Relaxed structures from a DFT study of an adlayer of Cp on Si-terminated MnP-type RhSi(011) (axes b < a < c)

They can include metastable forms and reference structures, such as a clean host or a free molecule. Learned potentials proposed many of the starting structures, and made any amorphous part.

A slab (C20H20Rh48Si48), relaxed in rev-vdW-DF2 with the first 48 atoms held:
136
Lattice="13.2151 0 0 -5.5688 11.9845 0 0 0 25" pbc="T T F"
Si 12.645 1.027 6
Si 5.431 1.414 6
Si 7.949 4.023 6
Si 0.735 4.41 6
Si 3.253 7.019 6
Si 9.255 7.406 6
Si -1.443 10.016 6
Si 4.559 10.403 6
Rh 10.353 0.718 6.726
Rh 1.421 2.201 6.726
Rh 5.657 3.714 6.726
Rh 9.94 5.197 6.726
Rh 0.961 6.71 6.726
Rh 5.244 8.194 6.726
Rh -3.735 9.707 6.726
Rh 0.548 11.19 6.726
Rh 3.475 0.243 6.992
Rh 7.711 1.756 6.992
Rh -1.221 3.239 6.992
Rh 3.015 4.752 6.992
Rh 7.298 6.235 6.992
Rh -1.681 7.748 6.992
Rh 2.602 9.231 6.992
Rh 6.838 10.744 6.992
Si 3.701 2.543 7.718
Si 9.702 2.93 7.718
Si -0.995 5.539 7.718
Si 5.006 5.926 7.718
Si 7.524 8.535 7.718
Si 0.31 8.922 7.718
Si 2.828 11.531 7.718
Si -4.386 11.918 7.718
Si 0.161 2.173 8.795
Si 6.162 2.559 8.795
Si 8.68 5.169 8.795
Si 1.466 5.556 8.795
Si 3.984 8.165 8.795
Si -3.23 8.552 8.795
Si -0.712 11.161 8.795
Si 5.289 11.548 8.795
Rh 6.848 0.35 9.521
Rh 11.084 1.863 9.521
Rh 2.152 3.346 9.521
Rh 6.388 4.859 9.521
Rh -2.544 6.343 9.521
Rh 1.692 7.856 9.521
Rh 5.975 9.339 9.521
Rh -3.004 10.852 9.521
Rh 4.233 1.387 9.705
Rh 8.43 2.922 9.709
Rh 3.743 5.912 9.75
Rh 8.06 7.382 9.711
Rh -0.953 8.931 9.739
Rh 3.362 10.389 9.726
Rh 7.562 11.911 9.747
Rh -0.466 4.386 9.75
Si 1.956 1.077 10.448
Si 9.111 0.719 10.467
Si 4.415 3.709 10.479
Si 10.466 4.067 10.474
Si -0.293 6.716 10.459
Si 5.789 7.066 10.452
Si 8.24 9.706 10.482
Si 1.062 10.077 10.495
Si 2.301 6.779 11.649
Si 5.634 0.384 11.674
Si 11.635 0.806 11.675
Si 0.966 3.42 11.675
Si 6.94 3.765 11.702
Si 9.466 6.387 11.704
Si 4.773 9.403 11.68
Si -2.44 9.769 11.716
Rh 3.283 0.14 12.199
Rh 7.692 1.543 12.204
Rh 7.132 6.12 12.208
Rh -1.695 7.542 12.246
Rh 2.434 9.141 12.218
Rh -1.361 3.129 12.306
Rh 2.987 4.569 12.313
Rh 6.797 10.566 12.297
Rh 0.689 1.141 12.386
Rh 4.986 2.568 12.39
Rh 9.194 4.103 12.386
Rh 0.315 5.612 12.414
Rh 4.532 7.12 12.393
Rh 8.814 8.571 12.399
Rh 4.121 11.589 12.431
Rh -0.192 10.118 12.492
Si 0.54 7.921 13.045
Si 9.879 1.915 13.224
Si 2.703 2.271 13.23
Si 5.25 4.919 13.223
Si -1.997 5.312 13.213
Si 6.534 8.264 13.225
Si -4.167 10.925 13.224
Si 1.857 11.299 13.241
C -1.446 3.131 14.534
C 3.009 4.513 14.529
C 6.799 10.51 14.513
H -0.882 11.711 14.721
H -0.446 2.782 14.815
H 2.275 5.281 14.802
H 6.05 11.264 14.782
C 10.607 2.238 14.992
C 2.677 3.087 14.995
C -1.796 4.564 14.993
C 4.454 4.797 14.993
C 6.483 9.082 14.984
C -4.98 10.818 14.992
C -0.108 10.989 14.98
C 1.321 11.325 15.182
H -1.256 9.139 15.365
C -0.304 9.669 15.38
H 7.167 0.338 15.542
H 10.901 1.308 15.507
H 1.706 2.97 15.505
H -0.985 5.086 15.53
H 4.584 5.753 15.53
H 5.503 8.95 15.47
H -4.868 11.786 15.514
C 9.701 3.145 15.749
C 4.853 3.578 15.749
C 10.139 4.422 15.738
C 3.874 2.649 15.765
C 7.672 8.671 15.779
C 8.635 9.618 15.777
C 1.902 10.13 15.799
C 0.942 9.149 15.882
H 2.95 10.032 16.076
H 3.957 1.662 16.225
H 8.757 2.812 16.187
H 5.843 3.454 16.192
H 9.606 5.272 16.169
H 7.763 7.687 16.244
H 1.096 8.136 16.254
H -3.602 9.517 16.251

A slab (C25H25Rh48Si48), relaxed in rev-vdW-DF2 with the first 48 atoms held:
146
Lattice="13.2151 0 0 -5.5688 11.9845 0 0 0 25" pbc="T T F"
Si 12.645 1.027 6
Si 5.431 1.414 6
Si 7.949 4.023 6
Si 0.735 4.41 6
Si 3.253 7.019 6
Si 9.255 7.406 6
Si -1.443 10.016 6
Si 4.559 10.403 6
Rh 10.353 0.718 6.726
Rh 1.421 2.201 6.726
Rh 5.657 3.714 6.726
Rh 9.94 5.197 6.726
Rh 0.961 6.71 6.726
Rh 5.244 8.194 6.726
Rh -3.735 9.707 6.726
Rh 0.548 11.19 6.726
Rh 3.475 0.243 6.992
Rh 7.711 1.756 6.992
Rh -1.221 3.239 6.992
Rh 3.015 4.752 6.992
Rh 7.298 6.235 6.992
Rh -1.681 7.748 6.992
Rh 2.602 9.231 6.992
Rh 6.838 10.744 6.992
Si 3.701 2.543 7.718
Si 9.702 2.93 7.718
Si -0.995 5.539 7.718
Si 5.006 5.926 7.718
Si 7.524 8.535 7.718
Si 0.31 8.922 7.718
Si 2.828 11.531 7.718
Si -4.386 11.918 7.718
Si 0.161 2.173 8.795
Si 6.162 2.559 8.795
Si 8.68 5.169 8.795
Si 1.466 5.556 8.795
Si 3.984 8.165 8.795
Si -3.23 8.552 8.795
Si -0.712 11.161 8.795
Si 5.289 11.548 8.795
Rh 6.848 0.35 9.521
Rh 11.084 1.863 9.521
Rh 2.152 3.346 9.521
Rh 6.388 4.859 9.521
Rh -2.544 6.343 9.521
Rh 1.692 7.856 9.521
Rh 5.975 9.339 9.521
Rh -3.004 10.852 9.521
Rh 4.233 1.388 9.715
Rh 3.741 5.925 9.712
Rh -0.954 8.934 9.701
Rh 3.354 10.378 9.717
Rh 7.565 11.923 9.715
Rh 8.439 2.931 9.76
Rh -0.445 4.408 9.754
Rh 8.066 7.4 9.751
Si -0.277 6.73 10.447
Si 9.104 0.726 10.48
Si 1.949 1.07 10.476
Si 4.428 3.709 10.464
Si 10.47 4.073 10.482
Si 5.762 7.05 10.502
Si 8.257 9.712 10.479
Si 1.064 10.072 10.467
Si 5.635 0.403 11.693
Si 11.634 0.786 11.697
Si 0.969 3.376 11.698
Si 6.945 3.817 11.716
Si 9.46 6.411 11.714
Si 2.276 6.773 11.698
Si 4.718 9.394 11.662
Si -2.453 9.786 11.67
Rh -1.682 7.539 12.147
Rh 3.293 0.155 12.225
Rh -1.395 3.141 12.214
Rh 3.031 4.553 12.183
Rh 2.404 9.116 12.206
Rh 6.819 10.539 12.187
Rh 7.676 1.578 12.318
Rh 7.131 6.148 12.265
Rh 0.671 1.131 12.422
Rh 4.99 2.585 12.417
Rh 9.222 4.151 12.45
Rh 0.304 5.533 12.424
Rh -0.198 10.116 12.423
Rh 4.104 11.563 12.386
Rh 4.521 7.121 12.498
Rh 8.823 8.575 12.476
Si 6.517 8.326 13.069
Si 9.937 1.936 13.224
Si 0.479 7.918 13.203
Si -4.207 10.958 13.212
Si 1.815 11.26 13.225
Si 2.718 2.286 13.273
Si 5.208 4.901 13.289
Si -1.963 5.322 13.253
C 7.728 1.48 14.551
H -2.634 8.689 14.608
C 0.335 5.798 14.652
H 6.994 2.24 14.831
H 1.121 5.048 14.777
C -3.654 9.012 14.802
C 7.398 0.051 14.998
C 9.177 1.756 15.003
H 0.14 2.821 15.107
C -1.072 5.469 15.078
H 8.487 7.089 15.078
C 0.608 7.207 15.066
C 8.484 8.176 15.127
C -4.039 10.407 15.124
C 2.413 2.609 15.184
C 5.347 4.638 15.23
H 5.011 3.595 15.345
H 2.696 3.674 15.259
H 1.611 7.45 15.445
H 7.587 4.33 15.527
H -1.215 4.475 15.529
H 0.865 11.908 15.518
C 1.003 2.363 15.59
H 9.312 2.692 15.576
H -3.304 11.096 15.552
C 9.594 0.512 15.707
H 3.405 5.734 15.741
C 7.425 8.991 15.677
C 7.839 10.302 15.699
C 3.045 11.568 15.719
C 6.693 4.892 15.794
C 4.477 5.636 15.904
C -1.516 6.642 15.857
C -0.572 7.617 15.854
H 6.458 8.62 16.013
H 7.243 11.154 16.015
H 10.597 0.371 16.116
H 4.292 1.69 16.118
C 3.204 1.76 16.115
H 3.142 10.561 16.129
H -2.502 6.723 16.314
H -0.679 8.603 16.31
C 0.988 1.484 16.631
C 6.614 5.93 16.677
C 5.244 6.399 16.735
C 2.352 1.111 16.958
H 0.101 1.122 17.151
H 7.44 6.351 17.248
H 4.889 7.222 17.356
H 2.637 0.422 17.753

A slab (C25H25Rh48Si48), relaxed in rev-vdW-DF2 with the first 48 atoms held:
146
Lattice="13.2151 0 0 -5.5688 11.9845 0 0 0 25" pbc="T T F"
Si 12.645 1.027 6
Si 5.431 1.414 6
Si 7.949 4.023 6
Si 0.735 4.41 6
Si 3.253 7.019 6
Si 9.255 7.406 6
Si -1.443 10.016 6
Si 4.559 10.403 6
Rh 10.353 0.718 6.726
Rh 1.421 2.201 6.726
Rh 5.657 3.714 6.726
Rh 9.94 5.197 6.726
Rh 0.961 6.71 6.726
Rh 5.244 8.194 6.726
Rh -3.735 9.707 6.726
Rh 0.548 11.19 6.726
Rh 3.475 0.243 6.992
Rh 7.711 1.756 6.992
Rh -1.221 3.239 6.992
Rh 3.015 4.752 6.992
Rh 7.298 6.235 6.992
Rh -1.681 7.748 6.992
Rh 2.602 9.231 6.992
Rh 6.838 10.744 6.992
Si 3.701 2.543 7.718
Si 9.702 2.93 7.718
Si -0.995 5.539 7.718
Si 5.006 5.926 7.718
Si 7.524 8.535 7.718
Si 0.31 8.922 7.718
Si 2.828 11.531 7.718
Si -4.386 11.918 7.718
Si 0.161 2.173 8.795
Si 6.162 2.559 8.795
Si 8.68 5.169 8.795
Si 1.466 5.556 8.795
Si 3.984 8.165 8.795
Si -3.23 8.552 8.795
Si -0.712 11.161 8.795
Si 5.289 11.548 8.795
Rh 6.848 0.35 9.521
Rh 11.084 1.863 9.521
Rh 2.152 3.346 9.521
Rh 6.388 4.859 9.521
Rh -2.544 6.343 9.521
Rh 1.692 7.856 9.521
Rh 5.975 9.339 9.521
Rh -3.004 10.852 9.521
Rh 4.237 1.392 9.721
Rh 8.434 2.928 9.748
Rh -0.457 4.39 9.729
Rh 3.74 5.926 9.706
Rh 8.051 7.387 9.714
Rh -0.951 8.916 9.725
Rh 3.364 10.379 9.709
Rh 7.562 11.914 9.766
Si 9.109 0.729 10.46
Si 1.957 1.09 10.48
Si 4.421 3.716 10.466
Si 10.482 4.061 10.466
Si -0.257 6.701 10.48
Si 5.765 7.053 10.473
Si 8.225 9.697 10.482
Si 1.08 10.061 10.464
Si -2.383 9.758 11.65
Si 5.65 0.398 11.696
Si 11.652 0.823 11.689
Si 0.969 3.424 11.725
Si 6.944 3.806 11.706
Si 9.434 6.44 11.663
Si 2.269 6.778 11.705
Si 4.766 9.357 11.654
Rh 3.314 0.149 12.231
Rh 3.038 4.569 12.191
Rh 7.141 6.14 12.206
Rh -1.685 7.545 12.205
Rh 2.441 9.124 12.195
Rh 7.672 1.574 12.284
Rh -1.377 3.152 12.261
Rh 6.778 10.577 12.318
Rh 0.709 1.143 12.438
Rh 4.996 2.588 12.41
Rh 9.222 4.134 12.413
Rh 4.531 7.106 12.448
Rh 8.806 8.62 12.449
Rh -0.16 10.108 12.428
Rh 4.113 11.567 12.362
Rh 0.306 5.608 12.464
Si -4.123 10.914 13.022
Si -1.991 5.316 13.061
Si 9.917 1.913 13.236
Si 0.539 7.923 13.248
Si 6.546 8.227 13.226
Si 1.854 11.253 13.231
Si 2.723 2.334 13.269
Si 5.211 4.915 13.293
H 4.856 10.568 14.445
C 7.669 1.522 14.493
C 5.889 10.26 14.631
H 6.927 2.281 14.762
H 12.502 0.224 14.852
C 7.331 0.105 14.981
C 9.096 1.823 15.007
C 6.948 11.125 14.956
C 6.252 8.899 15.087
C 2.504 2.646 15.192
H 0.269 3.089 15.223
H 7.746 4.396 15.227
C 5.475 4.631 15.219
H 5.18 3.572 15.329
H 2.884 3.675 15.275
C 0.639 7.737 15.251
H 1.408 5.601 15.351
H 0.746 11.973 15.397
H 9.21 2.815 15.477
C 0.573 6.288 15.475
H 5.494 8.233 15.511
H 1.545 8.296 15.512
C 1.091 2.494 15.621
C -0.69 8.242 15.625
H -0.987 9.29 15.588
C 7.966 10.363 15.632
C 6.872 4.878 15.66
C 7.546 9.056 15.735
C 9.418 0.679 15.901
C -0.715 5.963 15.859
C -1.494 7.169 15.938
C 2.879 11.726 15.894
H 4.321 1.496 15.969
C 3.243 1.655 16.012
H -4.304 10.764 15.994
H -1.077 4.96 16.083
C 4.664 5.532 16.085
H 3.579 5.609 16.059
H -2.554 7.217 16.184
H 8.111 8.235 16.17
H 2.916 10.784 16.446
H 10.35 0.608 16.464
C 1.023 1.51 16.563
C 6.867 5.806 16.658
C 2.355 0.986 16.801
C 5.498 6.208 16.925
H 0.12 1.163 17.067
H 7.744 6.178 17.188
H 2.599 0.195 17.51
H 5.195 6.932 17.681

A slab (C25H25Rh48Si48), relaxed in rev-vdW-DF2 with the first 48 atoms held:
146
Lattice="13.2151 0 0 -5.5688 11.9845 0 0 0 25" pbc="T T F"
Si 12.645 1.027 6
Si 5.431 1.414 6
Si 7.949 4.023 6
Si 0.735 4.41 6
Si 3.253 7.019 6
Si 9.255 7.406 6
Si -1.443 10.016 6
Si 4.559 10.403 6
Rh 10.353 0.718 6.726
Rh 1.421 2.201 6.726
Rh 5.657 3.714 6.726
Rh 9.94 5.197 6.726
Rh 0.961 6.71 6.726
Rh 5.244 8.194 6.726
Rh -3.735 9.707 6.726
Rh 0.548 11.19 6.726
Rh 3.475 0.243 6.992
Rh 7.711 1.756 6.992
Rh -1.221 3.239 6.992
Rh 3.015 4.752 6.992
Rh 7.298 6.235 6.992
Rh -1.681 7.748 6.992
Rh 2.602 9.231 6.992
Rh 6.838 10.744 6.992
Si 3.701 2.543 7.718
Si 9.702 2.93 7.718
Si -0.995 5.539 7.718
Si 5.006 5.926 7.718
Si 7.524 8.535 7.718
Si 0.31 8.922 7.718
Si 2.828 11.531 7.718
Si -4.386 11.918 7.718
Si 0.161 2.173 8.795
Si 6.162 2.559 8.795
Si 8.68 5.169 8.795
Si 1.466 5.556 8.795
Si 3.984 8.165 8.795
Si -3.23 8.552 8.795
Si -0.712 11.161 8.795
Si 5.289 11.548 8.795
Rh 6.848 0.35 9.521
Rh 11.084 1.863 9.521
Rh 2.152 3.346 9.521
Rh 6.388 4.859 9.521
Rh -2.544 6.343 9.521
Rh 1.692 7.856 9.521
Rh 5.975 9.339 9.521
Rh -3.004 10.852 9.521
Rh 4.234 1.388 9.714
Rh 3.741 5.925 9.712
Rh -0.953 8.934 9.701
Rh 3.354 10.378 9.718
Rh 7.565 11.923 9.715
Rh 8.439 2.931 9.76
Rh -0.445 4.408 9.754
Rh 8.066 7.4 9.751
Si -0.278 6.731 10.447
Si 9.104 0.726 10.481
Si 1.948 1.071 10.474
Si 4.427 3.709 10.464
Si 10.47 4.074 10.482
Si 5.762 7.05 10.501
Si 8.257 9.711 10.479
Si 1.064 10.071 10.469
Si 5.636 0.405 11.692
Si 11.634 0.786 11.697
Si 0.969 3.377 11.7
Si 6.945 3.819 11.716
Si 9.46 6.414 11.716
Si 2.275 6.774 11.698
Si 4.718 9.396 11.662
Si -2.452 9.786 11.67
Rh -1.682 7.539 12.148
Rh 3.295 0.157 12.22
Rh -1.394 3.141 12.213
Rh 3.031 4.554 12.182
Rh 2.404 9.118 12.209
Rh 6.819 10.54 12.187
Rh 7.676 1.581 12.318
Rh 7.131 6.15 12.265
Rh 0.672 1.133 12.422
Rh 4.99 2.587 12.417
Rh 9.222 4.152 12.448
Rh 0.304 5.533 12.424
Rh -0.197 10.117 12.425
Rh 4.104 11.566 12.388
Rh 4.52 7.123 12.496
Rh 8.823 8.58 12.479
Si 6.518 8.326 13.067
Si 9.938 1.938 13.224
Si 0.478 7.918 13.207
Si -4.204 10.961 13.209
Si 1.815 11.264 13.228
Si 2.717 2.284 13.274
Si 5.208 4.904 13.287
Si -1.963 5.321 13.25
C 7.726 1.49 14.55
H -2.645 8.687 14.624
C 0.334 5.791 14.653
H 6.992 2.253 14.828
H 1.121 5.042 14.777
C -3.661 9.025 14.818
C 7.396 0.062 14.999
C 9.174 1.768 15.003
C -1.072 5.458 15.075
H 8.454 7.12 15.11
C 0.602 7.201 15.069
C -4.029 10.427 15.124
C 2.463 2.587 15.195
C 5.323 4.674 15.233
C 8.467 8.207 15.151
H 0.188 2.768 15.256
H 2.726 3.657 15.266
H 4.996 3.632 15.365
H -1.215 4.461 15.52
H 1.602 7.447 15.453
H -3.286 11.114 15.541
H 0.863 11.919 15.518
H 9.309 2.706 15.57
H 7.555 4.391 15.601
C 9.59 0.526 15.712
C 1.084 2.319 15.684
H 3.358 5.764 15.661
C 7.417 9.041 15.689
C 7.847 10.347 15.697
C 3.042 11.582 15.722
C 6.65 4.954 15.827
C 4.426 5.679 15.858
C -1.522 6.629 15.854
C -0.582 7.606 15.854
H 4.407 1.684 16.006
H 6.443 8.688 16.022
H 7.262 11.211 15.999
H 10.592 0.387 16.122
C 3.322 1.747 16.075
H 3.139 10.575 16.135
H -2.51 6.705 16.308
H -0.693 8.592 16.31
C 1.145 1.443 16.726
C 6.537 6.01 16.684
C 5.164 6.47 16.692
C 2.531 1.087 16.967
H 0.299 1.07 17.302
H 7.343 6.451 17.271
H 4.783 7.304 17.282
H 2.874 0.4 17.741

A slab (C25H25Rh48Si48), relaxed in rev-vdW-DF2 with the first 48 atoms held:
146
Lattice="13.2151 0 0 -5.5688 11.9845 0 0 0 25" pbc="T T F"
Si 12.645 1.027 6
Si 5.431 1.414 6
Si 7.949 4.023 6
Si 0.735 4.41 6
Si 3.253 7.019 6
Si 9.255 7.406 6
Si -1.443 10.016 6
Si 4.559 10.403 6
Rh 10.353 0.718 6.726
Rh 1.421 2.201 6.726
Rh 5.657 3.714 6.726
Rh 9.94 5.197 6.726
Rh 0.961 6.71 6.726
Rh 5.244 8.194 6.726
Rh -3.735 9.707 6.726
Rh 0.548 11.19 6.726
Rh 3.475 0.243 6.992
Rh 7.711 1.756 6.992
Rh -1.221 3.239 6.992
Rh 3.015 4.752 6.992
Rh 7.298 6.235 6.992
Rh -1.681 7.748 6.992
Rh 2.602 9.231 6.992
Rh 6.838 10.744 6.992
Si 3.701 2.543 7.718
Si 9.702 2.93 7.718
Si -0.995 5.539 7.718
Si 5.006 5.926 7.718
Si 7.524 8.535 7.718
Si 0.31 8.922 7.718
Si 2.828 11.531 7.718
Si -4.386 11.918 7.718
Si 0.161 2.173 8.795
Si 6.162 2.559 8.795
Si 8.68 5.169 8.795
Si 1.466 5.556 8.795
Si 3.984 8.165 8.795
Si -3.23 8.552 8.795
Si -0.712 11.161 8.795
Si 5.289 11.548 8.795
Rh 6.848 0.35 9.521
Rh 11.084 1.863 9.521
Rh 2.152 3.346 9.521
Rh 6.388 4.859 9.521
Rh -2.544 6.343 9.521
Rh 1.692 7.856 9.521
Rh 5.975 9.339 9.521
Rh -3.004 10.852 9.521
Rh 4.232 1.388 9.717
Rh -0.454 4.392 9.728
Rh 3.742 5.926 9.71
Rh -0.956 8.92 9.718
Rh 3.357 10.377 9.704
Rh 7.567 11.925 9.719
Rh 8.433 2.928 9.754
Rh 8.06 7.402 9.752
Si 9.104 0.725 10.476
Si 1.944 1.08 10.489
Si 4.422 3.71 10.463
Si 10.476 4.065 10.458
Si -0.258 6.707 10.478
Si 5.754 7.053 10.505
Si 8.257 9.715 10.483
Si 1.063 10.07 10.457
Si 5.627 0.402 11.697
Si 11.64 0.796 11.703
Si 0.966 3.418 11.722
Si 6.927 3.813 11.717
Si 9.422 6.428 11.664
Si 2.274 6.785 11.694
Si 4.725 9.392 11.657
Si -2.457 9.788 11.673
Rh 3.289 0.158 12.233
Rh -1.389 3.156 12.237
Rh 3.035 4.568 12.187
Rh -1.684 7.539 12.201
Rh 2.414 9.14 12.177
Rh 6.821 10.542 12.192
Rh 7.666 1.569 12.316
Rh 7.117 6.148 12.26
Rh 0.674 1.146 12.438
Rh 4.982 2.586 12.415
Rh 9.204 4.139 12.408
Rh -0.201 10.107 12.419
Rh 4.107 11.564 12.377
Rh 0.31 5.603 12.459
Rh 4.518 7.124 12.507
Rh 8.821 8.575 12.485
Si -1.994 5.316 13.056
Si 6.514 8.328 13.079
Si 9.921 1.931 13.206
Si 0.536 7.934 13.232
Si -4.208 10.967 13.222
Si 1.816 11.253 13.215
Si 2.714 2.308 13.279
Si 5.201 4.902 13.306
C 7.739 1.457 14.551
H -2.603 8.661 14.582
H 7.004 2.213 14.84
C -3.626 8.983 14.77
C 7.415 0.025 14.994
C 9.193 1.735 14.991
H 0.166 3.006 15.038
H 1.571 5.462 14.983
H 8.534 7.053 15.047
C 8.52 8.139 15.099
C -4.01 10.374 15.119
C 2.415 2.655 15.187
C 5.404 4.612 15.237
C 0.885 7.618 15.185
H 2.754 3.701 15.267
C 0.792 6.155 15.294
H 1.847 8.12 15.346
H 5.048 3.575 15.354
H 7.654 4.253 15.386
C 0.98 2.477 15.532
H 0.892 11.88 15.53
H 9.331 2.662 15.576
H -3.27 11.055 15.553
C 9.623 0.483 15.672
C 6.788 4.817 15.729
C 7.468 8.944 15.683
C 7.88 10.254 15.72
C 3.075 11.537 15.69
C -0.335 8.124 15.824
H 3.524 5.735 15.912
C -0.425 5.837 15.868
H -0.576 9.18 15.941
C 4.601 5.607 15.996
H 6.51 8.564 16.034
H 10.632 0.338 16.062
C 3.127 1.748 16.124
H -0.792 4.831 16.065
H 3.18 10.526 16.091
H 7.29 11.1 16.065
H 4.209 1.629 16.169
C -1.119 7.052 16.186
C 0.88 1.562 16.539
H -2.112 7.109 16.631
C 6.786 5.82 16.654
C 5.434 6.316 16.812
C 2.209 1.116 16.91
H -0.045 1.23 17.011
H 7.654 6.2 17.192
H 5.133 7.114 17.49
H 2.428 0.392 17.695

A slab (C40H40Rh48Si48), relaxed in rev-vdW-DF2 with the first 48 atoms held:
176
Lattice="13.2151 0 0 -5.5688 11.9845 0 0 0 25" pbc="T T F"
Si 12.645 1.027 6
Si 5.431 1.414 6
Si 7.949 4.023 6
Si 0.735 4.41 6
Si 3.253 7.019 6
Si 9.255 7.406 6
Si -1.443 10.016 6
Si 4.559 10.403 6
Rh 10.353 0.718 6.726
Rh 1.421 2.201 6.726
Rh 5.657 3.714 6.726
Rh 9.94 5.197 6.726
Rh 0.961 6.71 6.726
Rh 5.244 8.194 6.726
Rh -3.735 9.707 6.726
Rh 0.548 11.19 6.726
Rh 3.475 0.243 6.992
Rh 7.711 1.756 6.992
Rh -1.221 3.239 6.992
Rh 3.015 4.752 6.992
Rh 7.298 6.235 6.992
Rh -1.681 7.748 6.992
Rh 2.602 9.231 6.992
Rh 6.838 10.744 6.992
Si 3.701 2.543 7.718
Si 9.702 2.93 7.718
Si -0.995 5.539 7.718
Si 5.006 5.926 7.718
Si 7.524 8.535 7.718
Si 0.31 8.922 7.718
Si 2.828 11.531 7.718
Si -4.386 11.918 7.718
Si 0.161 2.173 8.795
Si 6.162 2.559 8.795
Si 8.68 5.169 8.795
Si 1.466 5.556 8.795
Si 3.984 8.165 8.795
Si -3.23 8.552 8.795
Si -0.712 11.161 8.795
Si 5.289 11.548 8.795
Rh 6.848 0.35 9.521
Rh 11.084 1.863 9.521
Rh 2.152 3.346 9.521
Rh 6.388 4.859 9.521
Rh -2.544 6.343 9.521
Rh 1.692 7.856 9.521
Rh 5.975 9.339 9.521
Rh -3.004 10.852 9.521
Rh 4.245 1.398 9.716
Rh 8.435 2.941 9.716
Rh -0.451 4.394 9.716
Rh 3.739 5.937 9.716
Rh 8.068 7.39 9.716
Rh -0.957 8.933 9.716
Rh 3.372 10.386 9.716
Rh 7.562 11.929 9.716
Si 9.105 0.732 10.483
Si 1.959 1.075 10.483
Si 4.409 3.728 10.483
Si 10.478 4.071 10.483
Si -0.287 6.724 10.483
Si 5.782 7.067 10.483
Si 8.232 9.72 10.483
Si 1.086 10.064 10.483
Si 5.677 0.416 11.72
Si 11.636 0.829 11.72
Si 0.981 3.412 11.72
Si 6.94 3.825 11.72
Si 9.5 6.408 11.72
Si 2.244 6.821 11.72
Si 4.804 9.404 11.72
Si -2.452 9.817 11.72
Rh 3.324 0.191 12.218
Rh 7.728 1.597 12.218
Rh -1.372 3.187 12.218
Rh 3.032 4.593 12.218
Rh 7.147 6.183 12.218
Rh -1.664 7.589 12.218
Rh 2.451 9.179 12.218
Rh 6.855 10.585 12.218
Rh 0.691 1.13 12.414
Rh 4.994 2.601 12.414
Rh 9.21 4.127 12.415
Rh 0.298 5.597 12.414
Rh 4.514 7.123 12.414
Rh 8.817 8.593 12.414
Rh -0.182 10.119 12.415
Rh 4.121 11.589 12.414
Si 9.931 1.948 13.295
Si 2.713 2.337 13.294
Si 5.236 4.944 13.294
Si -1.982 5.333 13.295
Si 0.539 7.94 13.295
Si 6.537 8.329 13.294
Si -4.157 10.936 13.294
Si 1.841 11.325 13.295
H 12.364 0.68 14.806
H 5.23 1.006 14.805
H 7.666 3.673 14.807
H 0.542 4.012 14.808
H 2.972 6.672 14.806
H 9.054 6.998 14.805
H -1.726 9.665 14.807
H 4.365 10.005 14.808
H 9.718 0.521 15.189
H 1.507 1.543 15.187
C 10.265 1.486 15.155
C 2.154 2.444 15.154
H 5.019 3.516 15.188
C 5.567 4.481 15.154
H 10.032 4.535 15.19
C 10.674 5.439 15.155
H 0.326 6.513 15.189
C 0.873 7.478 15.155
H 5.33 7.535 15.187
C 5.977 8.436 15.154
H -4.373 9.508 15.188
C -3.825 10.473 15.154
H 0.64 10.527 15.19
C 1.282 11.431 15.155
C 6.058 0.676 15.433
C 11.714 1.289 15.434
C 1.367 3.676 15.435
C 7.016 4.282 15.435
C 9.881 6.668 15.433
C 2.322 7.281 15.434
C 5.19 9.669 15.435
C -2.376 10.274 15.435
C 9.799 2.336 16.281
C 3.121 2.376 16.281
C 5.101 5.331 16.281
C -1.574 5.379 16.282
C 0.407 8.328 16.281
C 6.944 8.368 16.281
C -4.29 11.323 16.281
C 2.249 11.371 16.282
H 3.838 1.574 16.417
H 8.77 2.65 16.419
H -0.853 4.581 16.421
H 4.073 5.646 16.418
H 7.661 7.566 16.417
H -0.621 8.642 16.419
H 2.97 10.573 16.421
H -5.319 11.639 16.418
C 6.501 1.238 16.593
C 12.035 1.93 16.593
C 1.814 4.234 16.596
C 7.336 4.921 16.595
C -2.891 7.231 16.593
C 2.643 7.922 16.593
C 5.637 10.226 16.596
C -2.056 10.913 16.595
C 7.577 0.425 17.128
H -0.196 1.963 17.06
H 6.113 2.144 17.059
C 10.841 2.559 17.128
C 2.886 3.414 17.13
H 8.32 4.952 17.063
H 1.43 5.141 17.065
C 6.142 5.551 17.129
C -1.815 6.417 17.128
H 3.627 7.955 17.06
H -3.279 8.136 17.059
C 1.449 8.551 17.128
C 6.709 9.406 17.13
H -1.072 10.944 17.063
H 5.254 11.133 17.065
C -3.249 11.543 17.129
H 2.278 0.13 18.056
H 8.112 0.63 18.055
H 10.8 3.131 18.055
H 3.422 3.615 18.056
H 6.101 6.123 18.056
H -1.28 6.623 18.055
H 1.407 9.123 18.055
H 7.246 9.607 18.056
